Relaxed structures from a DFT study of these cases:
- an O vacancy with added 2 F near the interface of amorphous Al2O3 on amorphous InGaZnO4
- an O vacancy near the interface of amorphous Al2O3 on amorphous InGaZnO4

They can include metastable forms and reference structures, such as a clean host or a free molecule. Learned potentials proposed many of the starting structures, and made any amorphous part.

A periodic cell (Al52F2Ga20In20O157Zn20), relaxed in r2SCAN:
271
Lattice="11 0 0 0 11 0 0 0 25.6374" pbc="T T T"
O 7.605 9.523 0.17
Ga 8.361 3.9 0.324
O 0.261 9.925 0.296
In 2.615 3.952 0.492
Zn 6.982 0.29 0.554
Zn 3.542 0.584 0.61
O 5.661 7.186 0.605
Ga 5.683 5.312 1.092
In 3.579 7.526 1.061
O 1.442 7.747 1.131
O 5.829 3.23 1.156
O 9.078 5.453 1.165
In 0.084 6.145 1.197
In 9.313 8.994 1.202
O 3.832 5.406 1.346
O 3.37 9.832 1.479
O 3.097 2.211 1.618
O 9.084 2.758 1.587
Zn 0.005 2.896 1.644
O 0.419 0.992 1.768
Zn 1.494 9.668 1.844
O 0.979 4.45 2.206
O 5.939 0.303 2.25
F 7.74 7.832 2.495
Ga 5.936 2.125 2.557
O 8.91 10.558 2.559
F 10.186 7.648 2.664
O 6.391 5.506 2.867
Zn 8.436 5.847 2.986
O 4.384 7.81 3.072
Ga 10.472 0.28 3.161
In 4.501 9.966 3.221
Ga 2.955 2.051 3.418
Zn 8.924 2.892 3.512
O 0.63 9.834 3.611
O 1.346 6.673 3.695
O 7.266 2.041 3.815
O 4.709 2.642 3.88
Zn 5.109 4.657 4.022
Ga 1.445 4.83 3.98
O 3.17 0.352 4.059
In 6.232 7.449 4.136
In 7.504 10.911 4.187
O 9.337 4.582 4.264
O 1.687 2.924 4.374
Zn 3.26 6.966 4.381
O 10.138 1.471 4.529
Ga 0.658 8.148 4.457
O 6.037 9.488 4.51
O 3.299 5.019 4.579
Zn 1.906 10.487 5.114
O 7.914 6.854 5.167
O 2.507 8.624 5.217
Ga 5.71 2.373 5.55
O 6.199 4.175 5.598
O 8.847 10.032 5.562
Zn 0.139 2.934 5.67
O 0.878 4.869 5.868
O 4.945 6.855 5.936
O 6.672 0.907 5.982
In 8.313 4.933 6.021
O 10.813 8.145 6.058
In 2.805 3.978 6.403
In 9.814 0.546 6.558
O 4.132 2.259 6.611
In 8.719 8.2 6.652
O 0.882 10.752 6.739
Zn 0.316 6.378 6.916
O 9.717 2.647 7.047
In 3.787 8.23 6.952
Zn 2.684 0.915 7.226
O 1.473 2.517 7.213
Zn 5.629 5.41 7.297
O 4.101 10.331 7.261
O 9.447 6.229 7.457
O 1.775 7.517 7.719
Ga 0.76 9.137 7.738
In 6.359 10.772 7.654
O 7.417 4.417 7.84
O 7.043 8.773 7.795
O 4.018 4.485 8.016
O 8.437 0.398 8.175
In 8.068 2.532 8.535
Ga 4.426 2.691 8.572
O 10.101 9.005 8.62
O 6.068 1.841 8.654
In 0.223 3.033 8.843
O 4.196 8.296 9.049
O 3.336 1.123 9.138
Zn 8.509 5.484 9.08
O 5.889 6.112 9.195
Ga 3.859 10.171 9.194
O 1.921 9.708 9.255
O 10.948 1.081 9.52
O 9.419 3.78 9.685
Zn 2.209 7.637 9.663
In 6.299 8.128 9.652
O 5.69 10.359 9.777
O 1.687 3.897 10.008
In 9.353 10.919 10.025
Zn 1.626 0.418 10.113
Ga 9.964 7.887 10.145
O 8.286 7.057 10.239
Ga 4.667 5.285 10.281
O 4.517 3.415 10.374
O 0.45 6.902 10.423
Zn 6.106 1.205 10.555
O 8.046 1.49 10.605
O 3.183 6.393 10.768
Ga 2.866 2.986 11.188
O 9.746 9.352 11.312
In 1.192 5.303 11.613
O 2.144 1.377 11.663
In 9.171 2.832 11.751
O 3.363 9.351 11.788
O 5.437 5.914 11.968
Zn 7.518 6.277 11.987
Ga 4.226 7.492 11.957
O 5.884 8.483 11.963
O 5.196 1.206 12.227
O 10.956 3.646 12.272
O 8.124 4.538 12.402
Zn 4.974 10.313 12.396
O 2.829 4.205 12.541
O 10.103 1.034 12.747
Ga 0.923 1.262 13.021
Ga 9.795 8.942 13.119
O 8.299 7.752 13.224
Ga 2.286 9.111 13.304
Zn 4.356 4.887 13.404
O 0.546 8.276 13.415
O 3.267 7.359 13.494
O 0.574 5.608 13.644
Ga 5.922 2.028 13.668
O 7.779 2.175 13.744
Ga 6.688 8.445 13.766
O 1.541 10.752 13.886
O 5.87 3.834 14.001
Al 0.062 3.985 14.065
Al 7.745 4.056 14.055
O 6.245 10.199 14.057
O 0.975 2.489 14.342
Al 0.647 6.984 14.647
O 9.493 9.935 14.616
In 9.312 1.069 14.782
O 9.431 3.784 14.842
O 7.469 5.583 15.03
O 3.132 9.245 15.086
O 5.739 7.614 15.217
O 4.133 5.702 15.325
Al 3.656 7.518 15.312
O 5.316 1.456 15.364
O 10.215 7.246 15.622
Al 1.961 10.452 15.624
O 1.985 6.787 15.732
Al 6.184 10.938 15.662
O 3.076 3.41 15.824
Al 5.83 5.699 15.819
Al 8.646 6.5 16.041
Al 1.415 2.526 16.081
O 0.669 4.271 16.068
Al 2.459 5.059 16.073
Al 9.843 8.984 16.094
O 7.824 0.325 16.214
O 2.26 1.004 16.305
Al 4.602 2.769 16.403
O 8.188 8.252 16.357
O 0.493 9.676 16.358
O 10.536 1.877 16.488
Al 9.819 3.58 16.665
O 5.751 4.11 16.766
O 5.536 9.759 16.788
Al 6.516 8.226 16.929
O 8.075 2.818 17.242
O 8.93 5.154 17.186
O 3.966 7.674 17.286
O 6.65 6.397 17.363
Al 7.282 4.335 17.622
O 2.746 10.179 17.707
Al 7.896 1.161 17.771
O 2.523 5.223 17.847
Al 4.201 9.318 17.848
O 4.306 1.951 17.926
Al 2.645 1.069 18.142
O 1.546 2.595 18.054
Al 1.005 9.602 18.069
Al 2.738 6.888 18.328
O 10.321 3.53 18.498
O 10.183 9.11 18.518
O 6.485 0.542 18.642
Al 10.884 1.8 18.622
Al 1.157 4.318 18.637
O 1.379 7.965 18.554
O 6.741 8.512 18.71
O 0.87 0.219 18.822
O 9.319 0.823 18.753
O 0.124 5.766 18.882
Al 7.207 6.801 19.144
Al 9.462 5.068 19.208
O 7.477 4.759 19.331
O 8.947 6.857 19.318
Al 10.702 7.457 19.261
Al 5.127 1.532 19.471
O 4.553 9.358 19.634
Al 9.476 10.306 19.642
Al 6.38 9.982 19.791
O 3.337 0.914 19.887
O 3.462 6.753 19.941
O 1.873 4.258 20.344
O 5.956 6.404 20.349
O 0.443 1.936 20.434
O 6.014 2.816 20.453
O 7.994 10.178 20.507
Al 0.966 0.218 20.706
Al 4.845 7.775 20.744
Al 6.165 4.641 20.793
O 5.567 0.37 20.875
O 9.772 4.756 20.946
O 2.064 9.779 20.851
Al 3.753 10.493 20.936
O 0.114 7.51 20.992
Al 2.948 5.489 21.053
O 10.442 10.378 21.072
Al 1.288 3.015 21.475
O 6.199 8.791 21.462
O 4.38 4.582 21.614
Al 6.617 1.674 21.824
Al 0.052 5.827 21.813
Al 1.664 8.198 21.782
O 3.611 8.254 22.008
Al 7.593 9.624 22.138
O 1.822 6.294 22.154
O 8.29 2.372 22.271
O 7.203 4.88 22.314
Al 8.891 4.228 22.398
O 0.987 0.498 22.517
O 2.687 2.488 22.512
O 0.41 3.98 22.639
O 3.853 10.951 22.746
Al 4.154 3.394 22.908
Al 10.597 10.268 22.868
O 6.973 0.112 22.991
O 9.063 9.103 22.999
O 5.63 2.439 23.115
O 9.806 5.992 23.109
Al 2.454 0.874 23.294
O 0.744 8.88 23.29
O 5.029 6.431 23.574
Al 4.146 7.902 23.633
Al 6.597 5.792 23.719
Al 5.338 10.823 23.713
Al 9.294 7.506 23.81
Al 8.738 1.776 23.896
O 10.008 0.56 24.194
O 9.327 3.6 24.238
O 7.587 7.198 24.208
O 5.356 9.128 24.246
Al 0.13 3.943 24.341
O 4.094 3.516 24.678
O 2.814 8.052 24.74
O 2.117 0.54 24.948
Al 5.732 2.646 25.009
Al 1.036 8.447 25.036
O 6.76 4.674 25.141
O 5.187 0.83 25.181
O 7.508 1.969 25.165
O 1.048 5.147 25.216
Al 6.564 8.252 25.218
O 10.254 7.688 25.308
O 0.581 2.58 25.357
Al 0.423 0.738 25.527

A periodic cell (Al52F2Ga20In20O157Zn20), relaxed in r2SCAN:
271
Lattice="11 0 0 0 11 0 0 0 25.6374" pbc="T T T"
O 7.531 9.551 0.078
Ga 8.307 3.799 0.321
O 0.205 9.891 0.285
In 2.575 3.892 0.494
Zn 6.853 0.251 0.622
O 5.588 7.139 0.579
Zn 3.499 0.51 0.666
Ga 5.63 5.259 1.049
O 5.767 3.163 1.145
In 10.996 6.07 1.057
In 3.509 7.474 1.109
O 1.34 7.693 1.133
In 9.239 9.041 1.097
O 9.004 5.389 1.151
O 3.785 5.347 1.34
O 9.101 2.712 1.589
O 3.311 9.788 1.583
O 3.054 2.16 1.651
Zn 0.019 2.873 1.695
O 0.39 0.946 1.773
Zn 1.436 9.64 1.833
O 0.933 4.501 2.193
O 5.814 0.21 2.349
F 7.637 7.955 2.297
O 8.863 10.52 2.546
Ga 5.794 2.066 2.557
F 10.029 7.556 2.652
O 6.383 5.43 2.799
Zn 8.429 5.659 2.998
O 4.341 7.705 3.064
Ga 10.428 0.237 3.162
Ga 2.863 2.029 3.463
Zn 8.882 2.785 3.511
In 4.281 9.858 3.46
O 0.552 9.739 3.593
O 7.191 2.001 3.745
O 1.361 6.758 3.781
O 4.628 2.645 3.897
In 6.259 7.381 3.902
Zn 5.057 4.685 4.028
Ga 1.432 4.891 3.981
Ga 0.12 7.998 4.142
O 2.978 0.366 4.175
In 7.383 10.882 4.154
O 1.601 3 4.32
O 9.39 4.444 4.289
O 10.128 1.429 4.524
O 3.273 5.092 4.636
Zn 3.196 7.052 4.56
O 5.979 9.375 4.63
O 8.023 6.799 4.861
O 3.137 8.849 5.237
Zn 1.791 10.211 5.172
Ga 5.71 2.397 5.523
O 6.247 4.167 5.515
O 8.778 10.06 5.507
Zn 0.116 2.988 5.65
O 5.211 6.752 5.848
O 10.647 8.093 5.843
O 0.848 4.919 5.893
O 6.695 0.948 5.965
In 8.284 4.934 5.965
In 9.817 0.528 6.526
In 2.784 4.087 6.474
In 8.604 8.188 6.46
O 4.168 2.382 6.625
In 4.729 8.576 6.661
O 0.853 10.728 6.775
Zn 0.203 6.468 6.853
Zn 2.762 0.986 7.148
O 9.757 2.626 7.058
O 1.502 2.546 7.189
Zn 5.667 5.41 7.288
O 4.308 10.562 7.265
O 9.284 6.323 7.383
O 6.88 8.799 7.61
O 1.543 7.577 7.693
In 6.459 10.947 7.737
O 7.417 4.398 7.794
Ga 0.822 9.249 7.942
O 4.055 4.56 8.067
O 8.502 0.418 8.197
In 8.136 2.574 8.551
Ga 4.452 2.739 8.592
O 6.12 1.915 8.71
O 10.131 9.124 8.736
In 0.253 3.064 8.831
O 4.295 8.323 8.8
Zn 8.422 5.555 9.049
O 3.376 1.19 9.113
Ga 3.917 10.181 9.109
O 6.021 6.125 9.213
O 2.047 9.78 9.303
Zn 2.404 7.468 9.378
O 0.013 1.142 9.595
In 6.328 8.171 9.644
O 9.443 3.86 9.669
O 5.739 10.365 9.793
O 1.699 3.961 10
Zn 1.732 0.506 10.123
In 9.441 10.941 10.072
O 8.312 7.138 10.239
Ga 10.024 7.925 10.199
Ga 4.761 5.311 10.285
O 4.55 3.453 10.402
O 0.502 6.925 10.427
Zn 6.15 1.242 10.595
O 8.098 1.51 10.602
O 3.302 6.46 10.69
Ga 2.873 3.072 11.191
O 9.771 9.373 11.387
In 1.157 5.354 11.628
O 2.2 1.452 11.698
In 9.199 2.867 11.742
O 3.405 9.359 11.822
O 5.48 5.936 11.986
Zn 7.554 6.31 11.989
Ga 4.252 7.523 11.959
O 5.92 8.497 11.96
O 5.223 1.218 12.241
O 10.982 3.658 12.281
O 8.142 4.558 12.406
Zn 4.991 10.329 12.415
O 2.82 4.308 12.53
O 10.112 1.058 12.755
Ga 0.936 1.287 13.013
Ga 9.806 8.953 13.181
O 8.316 7.749 13.264
Ga 2.289 9.098 13.296
Zn 4.365 4.936 13.4
O 3.279 7.335 13.486
O 0.553 8.278 13.46
Ga 5.923 2.048 13.686
O 0.531 5.625 13.675
O 7.777 2.188 13.754
Ga 6.697 8.442 13.777
O 1.547 10.758 13.857
O 5.868 3.856 14.004
Al 0.061 3.99 14.08
Al 7.751 4.066 14.055
O 6.248 10.194 14.068
O 0.976 2.497 14.353
Al 0.631 6.991 14.692
O 9.498 9.939 14.68
In 9.305 1.068 14.785
O 9.431 3.783 14.852
O 7.472 5.58 15.043
O 3.123 9.236 15.081
O 5.728 7.605 15.217
O 4.126 5.695 15.34
Al 3.654 7.511 15.31
O 5.305 1.454 15.367
Al 1.95 10.454 15.59
O 1.988 6.779 15.747
O 10.216 7.253 15.689
Al 6.173 10.934 15.669
O 3.067 3.4 15.835
Al 5.826 5.682 15.816
Al 1.409 2.517 16.091
O 0.665 4.264 16.095
Al 2.46 5.051 16.084
Al 8.639 6.503 16.059
O 7.806 0.33 16.221
Al 9.835 8.991 16.184
O 2.253 0.99 16.305
Al 4.591 2.759 16.41
O 8.164 8.246 16.368
O 0.515 9.669 16.352
O 10.529 1.867 16.497
Al 9.809 3.571 16.673
O 5.741 4.094 16.766
O 5.524 9.752 16.792
Al 6.493 8.211 16.93
O 8.917 5.145 17.2
O 8.064 2.812 17.255
O 3.957 7.668 17.297
O 6.629 6.381 17.368
Al 7.266 4.328 17.624
O 2.756 10.18 17.736
Al 7.875 1.155 17.777
O 4.295 1.94 17.93
O 2.515 5.212 17.86
Al 4.201 9.308 17.862
Al 2.639 1.056 18.143
O 1.535 2.575 18.06
Al 1.023 9.597 18.054
Al 2.723 6.88 18.33
O 10.144 9.097 18.445
O 10.311 3.515 18.503
Al 10.867 1.78 18.615
Al 1.137 4.304 18.627
O 1.36 7.959 18.557
O 6.467 0.528 18.651
O 6.709 8.496 18.715
O 0.847 0.194 18.822
O 9.3 0.805 18.752
O 0.104 5.755 18.875
Al 7.18 6.785 19.149
Al 9.441 5.058 19.197
Al 10.681 7.444 19.242
O 7.449 4.752 19.334
O 8.924 6.852 19.312
Al 5.111 1.52 19.475
Al 9.454 10.28 19.621
O 4.533 9.343 19.654
Al 6.358 9.964 19.797
O 3.32 0.911 19.895
O 3.432 6.74 19.951
O 1.84 4.234 20.342
O 0.413 1.901 20.432
O 5.93 6.39 20.362
O 5.993 2.8 20.457
O 7.977 10.151 20.504
Al 0.942 0.189 20.703
Al 6.142 4.624 20.794
Al 4.815 7.757 20.766
O 5.549 0.354 20.882
O 9.734 4.744 20.934
O 2.051 9.76 20.854
Al 3.733 10.49 20.938
O 0.088 7.497 20.977
Al 2.916 5.464 21.05
O 10.425 10.329 21.053
Al 1.254 2.987 21.465
O 6.17 8.777 21.476
O 4.346 4.55 21.61
Al 6.584 1.654 21.826
Al 0.01 5.811 21.796
Al 1.642 8.171 21.774
O 3.57 8.212 22.03
O 1.777 6.258 22.15
Al 7.566 9.61 22.138
O 8.257 2.336 22.271
O 7.18 4.845 22.316
Al 8.874 4.188 22.393
O 0.954 0.462 22.52
O 2.641 2.46 22.52
O 0.335 3.921 22.619
O 3.826 10.934 22.747
Al 4.114 3.363 22.904
Al 10.571 10.233 22.856
O 6.949 0.093 23.003
O 9.034 9.074 22.989
O 5.589 2.402 23.12
O 9.768 5.964 23.099
Al 2.42 0.84 23.306
O 0.717 8.846 23.288
O 4.987 6.385 23.564
Al 6.557 5.751 23.718
Al 4.096 7.852 23.656
Al 5.306 10.787 23.721
Al 9.234 7.472 23.784
Al 8.678 1.715 23.895
O 9.975 0.525 24.193
O 9.293 3.546 24.244
O 7.537 7.167 24.211
O 5.295 9.091 24.246
Al 0.096 3.863 24.323
O 4.047 3.474 24.673
O 2.77 8.012 24.776
O 2.09 0.485 24.962
Al 5.682 2.607 25.008
Al 0.997 8.415 25.031
O 6.707 4.616 25.13
O 5.137 0.785 25.201
O 7.465 1.937 25.185
O 1.027 5.088 25.152
Al 6.504 8.222 25.22
O 10.185 7.664 25.289
O 0.572 2.541 25.376
Al 0.391 0.71 25.531

A periodic cell (Al52F2Ga20In20O157Zn20), relaxed in r2SCAN:
271
Lattice="11 0 0 0 11 0 0 0 25.6374" pbc="T T T"
O 7.552 9.527 0.115
O 0.44 9.933 0.2
Ga 8.354 3.801 0.31
In 2.606 3.938 0.481
Zn 6.923 0.253 0.732
Zn 3.583 0.493 0.727
O 5.763 7.184 0.691
In 9.472 9.369 0.697
In 0.003 6.165 1.05
Ga 5.713 5.291 1.104
O 9.002 5.445 1.108
In 3.632 7.507 1.099
O 1.466 7.672 1.081
O 5.834 3.214 1.194
O 3.869 5.377 1.3
O 3.069 2.189 1.643
O 3.308 9.766 1.63
O 0.352 0.959 1.728
O 9.112 2.798 1.661
Zn 0.032 2.896 1.698
Zn 1.434 9.487 1.93
O 0.935 4.542 2.123
F 10.021 7.919 2.129
O 5.739 0.245 2.341
O 8.749 10.604 2.35
Ga 5.735 2.078 2.583
O 6.393 5.537 2.931
Zn 8.405 5.53 2.942
Ga 10.315 0.254 3.062
O 4.255 7.628 3.144
Ga 2.771 2.033 3.441
In 4.217 9.818 3.539
Zn 8.82 2.781 3.576
O 0.33 9.704 3.555
O 7.123 2 3.795
O 0.942 6.746 3.769
O 4.54 2.641 3.905
Ga 1.266 4.871 3.948
Zn 4.954 4.636 3.999
O 2.867 0.362 4.137
F 8.935 7.236 4.063
In 7.339 10.856 4.133
O 1.391 2.95 4.195
Ga 10.658 8.003 4.161
O 9.274 4.478 4.342
Zn 2.854 7.059 4.385
In 5.965 7.247 4.436
O 6.011 9.307 4.439
O 10.012 1.379 4.475
O 3.121 5.065 4.488
O 2.86 8.856 5.13
Zn 1.559 10.263 5.053
Ga 5.62 2.374 5.542
O 8.704 9.975 5.496
O 6.117 4.157 5.564
Zn 0.103 2.948 5.683
O 6.469 0.82 5.92
O 0.845 4.911 5.887
O 7.282 6.717 5.936
O 4.581 6.734 6.044
O 10.669 8.205 6.003
In 8.29 4.865 6.109
In 9.679 0.53 6.465
In 2.787 4.152 6.453
O 4.047 2.354 6.613
O 0.757 10.794 6.742
Zn 0.283 6.488 6.824
In 8.604 8.182 6.762
O 9.632 2.659 6.968
In 3.731 8.325 6.995
Zn 2.642 0.954 7.148
O 1.448 2.588 7.177
Zn 5.667 5.53 7.292
O 4.066 10.415 7.341
O 9.468 6.203 7.484
O 1.704 7.648 7.668
In 6.264 10.842 7.713
Ga 0.68 9.233 7.792
O 7.355 4.386 7.905
O 7.01 8.899 7.942
O 8.382 0.431 8.133
O 4.017 4.543 8.086
O 6.017 1.855 8.638
In 8.049 2.532 8.56
Ga 4.369 2.718 8.562
O 10.021 9.027 8.646
In 0.212 3.063 8.819
O 3.241 1.196 9.127
Zn 8.49 5.486 9.091
O 4.122 8.36 9.093
O 5.87 6.181 9.203
O 1.839 9.767 9.29
Ga 3.78 10.242 9.261
O 10.858 1.139 9.547
O 9.421 3.783 9.675
Zn 2.174 7.675 9.651
In 6.231 8.175 9.723
O 5.577 10.434 9.902
O 1.688 3.89 10.003
In 9.294 10.899 9.98
Zn 1.544 0.497 10.103
Ga 4.622 5.286 10.204
Ga 9.935 7.882 10.17
O 8.272 7.048 10.256
O 4.527 3.406 10.383
O 0.443 6.924 10.421
Zn 6.043 1.315 10.577
O 8.009 1.49 10.599
O 3.149 6.391 10.741
Ga 2.868 2.977 11.188
O 9.721 9.367 11.315
In 1.201 5.309 11.598
O 2.142 1.371 11.672
In 9.187 2.816 11.729
O 3.352 9.338 11.781
O 5.409 5.905 11.935
Ga 4.199 7.471 11.945
Zn 7.487 6.248 11.972
O 5.869 8.47 11.963
O 5.161 1.235 12.262
O 10.958 3.653 12.256
Zn 4.992 10.323 12.313
O 8.123 4.517 12.39
O 2.826 4.2 12.538
O 10.108 1.048 12.762
Ga 0.93 1.253 13.032
Ga 9.79 8.93 13.112
O 8.295 7.737 13.217
Ga 2.29 9.11 13.301
Zn 4.369 4.873 13.373
O 0.547 8.27 13.409
O 3.257 7.348 13.491
O 0.598 5.598 13.643
Ga 5.921 2.033 13.691
O 7.777 2.168 13.758
Ga 6.69 8.443 13.756
O 1.54 10.742 13.895
O 5.88 3.844 14.017
Al 0.075 3.976 14.041
Al 7.764 4.043 14.049
O 6.258 10.197 14.041
O 1.001 2.495 14.337
Al 0.668 6.978 14.639
O 9.505 9.927 14.607
In 9.317 1.063 14.78
O 9.454 3.776 14.833
O 7.493 5.566 15.03
O 3.14 9.232 15.085
O 5.754 7.6 15.209
O 4.143 5.692 15.317
Al 3.667 7.505 15.304
O 5.333 1.446 15.382
O 10.232 7.233 15.612
Al 1.972 10.438 15.625
O 1.997 6.778 15.739
Al 6.204 10.924 15.65
O 3.095 3.396 15.827
Al 5.844 5.674 15.799
Al 8.667 6.487 16.036
Al 1.437 2.513 16.076
O 0.689 4.258 16.088
Al 2.478 5.047 16.064
Al 9.858 8.97 16.072
O 7.843 0.308 16.213
O 2.28 0.99 16.305
Al 4.617 2.758 16.412
O 8.21 8.238 16.359
O 0.505 9.659 16.364
O 10.56 1.861 16.48
Al 9.851 3.57 16.654
O 5.765 4.097 16.768
O 5.562 9.746 16.784
Al 6.533 8.207 16.919
O 8.098 2.806 17.232
O 8.957 5.142 17.184
O 3.991 7.664 17.279
O 6.671 6.379 17.355
Al 7.304 4.324 17.607
O 2.768 10.165 17.709
Al 7.922 1.149 17.765
O 2.553 5.208 17.84
Al 4.225 9.308 17.84
O 4.326 1.938 17.935
Al 2.668 1.052 18.141
O 1.571 2.575 18.054
Al 1.025 9.582 18.071
Al 2.764 6.873 18.314
O 10.348 3.512 18.488
O 10.214 9.094 18.542
O 6.512 0.531 18.643
Al 10.911 1.784 18.614
Al 1.183 4.302 18.617
O 1.407 7.948 18.564
O 9.345 0.812 18.75
O 6.766 8.493 18.705
O 0.896 0.201 18.822
O 0.151 5.748 18.885
Al 7.234 6.781 19.132
Al 9.487 5.044 19.19
O 7.496 4.738 19.32
O 8.972 6.833 19.318
Al 10.723 7.439 19.262
Al 5.154 1.518 19.473
O 4.587 9.348 19.629
Al 9.516 10.303 19.646
Al 6.418 9.969 19.779
O 3.363 0.899 19.896
O 3.501 6.733 19.923
O 1.911 4.239 20.329
O 0.477 1.915 20.431
O 5.995 6.388 20.353
O 6.035 2.799 20.464
O 8.029 10.172 20.505
Al 1.016 0.207 20.704
Al 4.884 7.762 20.72
Al 6.202 4.623 20.784
O 2.111 9.764 20.848
O 5.603 0.353 20.878
O 9.797 4.706 20.919
Al 3.8 10.481 20.939
Al 2.991 5.467 21.034
O 0.133 7.482 20.995
O 10.487 10.374 21.076
Al 1.336 2.991 21.457
O 6.235 8.778 21.457
O 4.422 4.579 21.629
Al 1.709 8.167 21.747
Al 6.638 1.655 21.828
Al 0.09 5.774 21.777
O 3.652 8.209 21.993
O 1.855 6.263 22.13
Al 7.622 9.62 22.131
O 8.317 2.328 22.277
O 7.238 4.837 22.308
Al 8.931 4.177 22.381
O 1.032 0.495 22.537
O 2.737 2.47 22.489
O 0.433 3.937 22.613
O 3.908 10.926 22.754
Al 4.191 3.379 22.915
Al 10.667 10.244 22.856
O 7.02 0.102 23.011
O 9.104 9.086 22.98
O 5.656 2.401 23.138
O 9.824 5.918 23.069
O 0.845 8.878 23.243
Al 2.522 0.868 23.295
O 5.091 6.421 23.636
Al 4.198 7.883 23.613
Al 6.643 5.737 23.719
Al 9.326 7.453 23.71
Al 5.383 10.813 23.751
Al 8.729 1.711 23.908
O 10.027 0.5 24.242
O 9.354 3.543 24.237
O 7.638 7.155 24.187
O 5.393 9.102 24.231
Al 0.148 3.918 24.314
O 4.105 3.486 24.681
O 2.905 8.04 24.754
O 2.233 0.59 24.964
Al 5.738 2.625 25.041
Al 1.147 8.398 24.969
O 6.759 4.617 25.139
O 1.056 5.154 25.141
O 10.344 7.715 25.136
O 5.216 0.799 25.236
O 7.535 1.951 25.217
Al 6.582 8.193 25.183
O 0.633 2.595 25.366
Al 0.541 0.775 25.517
